Relaxed surfaces of InN (F-43m)

Miller indices refer to the conventional cell with roughly a = 5.0 Å. A slab's termination, or an adsorbate's site, needn't be the most stable one. Unless it was free, the lattice is the bulk crystal's, which may come from another functional.

A (110) slab (9 In and 9 N atoms), relaxed in r2SCAN+rVV10:
18
Lattice="3.5249 0 0 0 4.9849 0 0 0 28.4395" pbc="T T F"
N 1.762 1.231 7.125
In 0 0.191 7.354
In 1.762 2.479 8.888
N 0 3.704 8.923
N 1.762 1.226 10.685
In 0 4.963 10.708
In 1.762 2.462 12.452
N 0 3.71 12.459
N 1.762 1.22 14.22
In 0 4.959 14.22
In 1.762 2.462 15.988
N 0 3.71 15.981
In 0 4.963 17.731
N 1.762 1.226 17.755
N 0 3.704 19.516
In 1.762 2.479 19.552
In 0 0.191 21.086
N 1.762 1.231 21.315

A (331) slab (14 In and 14 N atoms), relaxed in r2SCAN+rVV10 with the first 12 atoms held:
28
Lattice="3.5249 0 0 1.7624 7.6823 0 0 0 29.4929" pbc="T T F"
N 3.525 4.852 11.744
In 1.762 3.639 12.03
N 0 0 12.888
In 3.525 6.469 13.174
N 1.762 2.83 14.032
In 3.525 1.617 14.318
N 3.525 5.661 15.175
In 1.762 4.448 15.461
N 3.525 0.809 16.319
In 3.525 7.278 16.605
N 1.762 3.639 17.463
In 3.525 2.426 17.748
N 1.762 1.132 7.178
In 3.525 0.205 7.62
N 3.525 3.98 8.421
In 1.762 2.863 8.478
N 1.762 6.843 9.496
In 3.525 5.624 9.705
N 1.762 2.026 10.606
In 3.525 0.834 10.878
N 3.525 6.478 18.649
In 1.762 5.267 18.86
N 3.525 1.623 19.786
In 1.762 0.42 20.081
N 1.762 4.455 21.013
In 3.525 3.28 21.085
N 3.525 7.371 22.121
In 1.762 6.303 22.154

A (111) slab (5 In and 5 N atoms), relaxed in r2SCAN+rVV10 with the first 2 atoms held:
10
Lattice="3.5249 0 0 -1.7624 3.0526 0 0 0 26.5717" pbc="T T F"
N 0 2.035 12.926
In 1.762 1.018 13.646
N 1.762 1.018 7.417
In 0 0 7.831
N 0 0 10.088
In 0 2.035 10.726
N 1.762 1.018 15.852
In 0 0 16.516
N 0 0 18.755
In 0 2.035 19.419
